Relaxed surfaces of Cs6CdTl6Ge6 (R-3)

Miller indices refer to the conventional cell with roughly a = 15.8 Å, c = 10.0 Å. A slab's termination, or an adsorbate's site, needn't be the most stable one. Unless it was free, the lattice is the bulk crystal's, which may come from another functional.

A (10-11) slab (2 Cd, 12 Cs, 12 Ge and 12 Tl atoms), relaxed in PBEsol with the first 16 atoms held:
38
Lattice="9.7322 0 0 -3.1459 9.2097 0 0 0 30.1369" pbc="T T F"
Tl 2.519 2.504 11.838
Ge -2.377 7.051 11.77
Cs 0.916 5.839 12.523
Ge 5.251 8.563 12.924
Tl -0.693 2.425 13.251
Cs 5.142 5.047 13.629
Cs 5.23 0.611 13.797
Tl -1.59 9.009 13.856
Cs -1.2 5.023 16.34
Tl 2.474 5.835 16.281
Cs 8.62 0.588 16.508
Tl 4.722 3.209 16.886
Ge 5.365 6.281 17.213
Cs -0.032 9.005 17.614
Tl 1.511 3.13 18.299
Ge 3.26 7.793 18.367
Tl 8.793 1.026 8.118
Cs 1.555 5.038 8.332
Cs 5.087 0.253 8.374
Tl -1.842 7.694 8.671
Ge 1.917 1.51 9.108
Cs 6.404 4.266 9.49
Tl 4.663 7.528 10.193
Ge -0.188 2.955 10.313
Cd 0.29 0.386 10.982
Ge -0.273 8.776 11
Ge 7.443 1.25 11.051
Ge 6.318 4.385 19.086
Ge 1.156 6.068 19.137
Cd 3.74 5.249 19.155
Ge 4.217 2.679 19.824
Tl 5.953 7.316 19.944
Cs 7.358 1.368 20.647
Ge 2.112 4.124 21.029
Tl 2.726 7.15 21.465
Cs 2.474 0.596 21.805
Cs -1.057 5.382 21.763
Tl 4.969 4.608 22.019

A (01-12) slab (3 Cd, 18 Cs, 18 Ge and 18 Tl atoms), relaxed in PBEsol with the first 27 atoms held:
57
Lattice="9.7322 0 0 0 15.8324 0 0 0 31.6809" pbc="T T F"
Tl 2.519 9.298 12.904
Tl 7.868 15.24 12.897
Tl 1.556 5.942 13.256
Cs 1.945 1.247 13.354
Cs 5.23 6.669 13.62
Tl 5.62 1.974 13.718
Tl 9.04 8.508 14.078
Tl 4.657 14.45 14.07
Ge 8.511 1.881 14.747
Cs 0.916 11.815 15.197
Ge 7.355 13.241 15.169
Ge 9.467 15.122 15.393
Cs 5.142 10.568 15.743
Cd 6.881 0 15.84
Cs 8.62 5.264 15.938
Ge 4.295 0.71 16.288
Ge 6.406 2.591 16.512
Cs 3.114 4.018 16.484
Ge 5.251 13.951 16.934
Tl 9.105 1.382 17.61
Tl 4.722 7.324 17.603
Tl 8.142 13.858 17.962
Cs 8.532 9.163 18.061
Cs 2.084 14.586 18.327
Tl 2.474 9.89 18.425
Tl 5.894 0.592 18.784
Tl 1.511 6.534 18.777
Tl 1.31 7.301 8.096
Cs 5.107 8.755 8.445
Tl 8.787 9.829 8.935
Tl 7.941 6.353 9.28
Ge 1.954 9.77 10.027
Cs 4.308 4.298 10.093
Ge 0.853 5.282 10.466
Ge 2.889 7.255 10.722
Cd 0.286 7.868 11.045
Cs 8.298 2.746 11.092
Cs 1.577 13.119 11.083
Ge 7.451 8.522 11.551
Ge 9.512 10.413 11.818
Cs 6.289 11.808 11.781
Ge 8.418 6 12.245
Ge 5.343 9.833 19.436
Cs 7.473 4.025 19.9
Ge 4.249 5.419 19.863
Ge 6.31 7.31 20.13
Cs 2.452 2.713 20.598
Cd 3.744 7.964 20.636
Cs 5.464 13.087 20.589
Ge 1.14 8.578 20.959
Ge 3.176 10.55 21.215
Cs 9.454 11.535 21.588
Ge 2.075 6.062 21.653
Tl 5.82 9.48 22.401
Tl 4.975 6.003 22.746
Cs 8.655 7.078 23.236
Tl 2.719 8.531 23.585

A (0001) slab (4 Cd, 24 Cs, 24 Ge and 24 Tl atoms), relaxed in PBEsol with the first 38 atoms held:
76
Lattice="15.8324 0 0 7.9162 13.7112 0 0 0 31.2544" pbc="T T F"
Tl 1.974 0.456 13.042
Tl 14.45 1.482 13.042
Tl 7.324 11.774 13.042
Cs 6.669 0.789 13.268
Cs 11.815 5.382 13.268
Cs 5.264 7.541 13.268
Ge 15.122 6.559 13.489
Ge 18.424 9.817 13.489
Ge 13.951 11.047 13.489
Cd 15.832 9.141 13.957
Ge 17.714 7.235 14.424
Ge 13.241 8.465 14.424
Ge 16.543 11.723 14.424
Cs 17.079 3.782 14.646
Cs 10.568 10.741 14.646
Cs 19.85 12.9 14.646
Tl 9.298 3.089 14.872
Tl 5.942 4.114 14.872
Tl 8.508 6.508 14.872
Tl 15.24 7.203 16.383
Tl 17.806 9.597 16.383
Tl 14.45 10.622 16.383
Cs 3.899 0.811 16.609
Cs 13.18 2.971 16.609
Cs 6.669 9.929 16.609
Ge 7.206 1.988 16.83
Ge 10.508 5.247 16.83
Ge 6.035 6.477 16.83
Cd 7.916 4.57 17.298
Ge 9.797 2.664 17.765
Ge 5.325 3.894 17.765
Ge 8.626 7.153 17.765
Cs 18.484 6.17 17.986
Cs 11.934 8.33 17.986
Cs 17.079 12.923 17.986
Tl 16.424 1.938 18.212
Tl 9.298 12.23 18.212
Tl 21.774 13.255 18.212
Tl 16.403 1.944 8.112
Tl 9.314 12.245 8.112
Tl 21.78 13.234 8.112
Cs 14.951 5.312 9.685
Cs 19.589 10.292 9.685
Cs 12.957 11.819 9.685
Ge 2.6 0.67 10.16
Ge 13.952 1.916 10.16
Ge 7.197 11.125 10.16
Cd 0 0 10.494
Cs 10.615 1.248 11.072
Ge 16.479 2.558 11.127
Cs 3.689 3.894 11.072
Cs 9.444 8.569 11.072
Ge 9.809 11.872 11.127
Ge 21.21 12.992 11.127
Tl 17.267 7.703 11.529
Tl 13.87 8.617 11.529
Tl 16.36 11.102 11.529
Tl 7.388 2.609 19.726
Tl 9.879 5.094 19.726
Tl 6.481 6.008 19.726
Ge 2.539 0.719 20.127
Ge 13.94 1.839 20.127
Ge 7.27 11.153 20.127
Cs 14.304 5.142 20.183
Cs 20.06 9.817 20.183
Cs 13.133 12.464 20.183
Cd 0 0 20.761
Ge 16.552 2.586 21.094
Ge 9.796 11.795 21.094
Ge 21.149 13.041 21.094
Cs 10.791 1.892 21.569
Cs 4.159 3.42 21.569
Cs 8.798 8.4 21.569
Tl 1.969 0.478 23.142
Tl 14.434 1.466 23.142
Tl 7.346 11.768 23.142

A (3-2-12) slab (3 Cd, 18 Cs, 18 Ge and 18 Tl atoms), relaxed in PBEsol with the first 33 atoms held:
57
Lattice="11.3225 0 0 -5.9144 17.7801 0 0 0 32.1824" pbc="T T F"
Tl 8.657 6.151 12.945
Tl -1.063 13.354 13.209
Cs 6.546 12.419 13.549
Ge 4.839 9.347 13.687
Ge 1.809 14.331 14.075
Cs 0.928 4.753 14.242
Tl -0.236 16.618 14.198
Cs 4.733 16.394 14.338
Tl 5.897 4.529 14.382
Ge 3.852 6.816 14.505
Ge 0.822 11.8 14.893
Cs -0.885 8.728 15.031
Cs 2.882 1.052 15.395
Tl 6.725 7.793 15.371
Tl -2.996 14.996 15.635
Ge -1.815 12.083 15.901
Cd 0 14.098 16.091
Ge 1.815 16.113 16.282
Tl 2.996 13.2 16.548
Tl -0.81 2.623 16.812
Cs 3.033 9.364 16.788
Cs 6.799 1.688 17.151
Ge -0.822 16.396 17.29
Ge 2.062 3.6 17.677
Tl 0.018 5.887 17.8
Cs 6.59 11.802 17.845
Cs 4.986 5.663 17.94
Tl 0.236 11.578 17.985
Ge -1.809 13.865 18.107
Ge 1.075 1.069 18.495
Cs 4.776 15.777 18.634
Tl 1.063 14.842 18.973
Tl 8.58 4.265 19.237
Tl 4.894 6.051 9.092
Cs 9.188 4.807 9.494
Tl 5.783 9.994 10.449
Ge 7.377 7.402 10.59
Cs -1.278 9.687 10.924
Ge 6.361 5.017 11.406
Cd 4.751 7.54 11.612
Cs 5.266 1.847 11.724
Cs 2.618 11.704 11.871
Ge 3.856 5.081 12.372
Tl 2.104 8.04 12.597
Ge 7.277 9.001 12.751
Ge 9.96 1.415 19.432
Tl 3.81 2.376 19.586
Ge 2.058 5.335 19.81
Cs -2.618 16.493 20.312
Cs 0.649 8.569 20.459
Cd 1.163 2.876 20.57
Ge -0.447 5.399 20.776
Cs 7.193 0.729 21.259
Ge 9.859 3.014 21.592
Tl 0.131 0.422 21.734
Cs 8.049 5.609 22.688
Tl 1.021 4.365 23.09
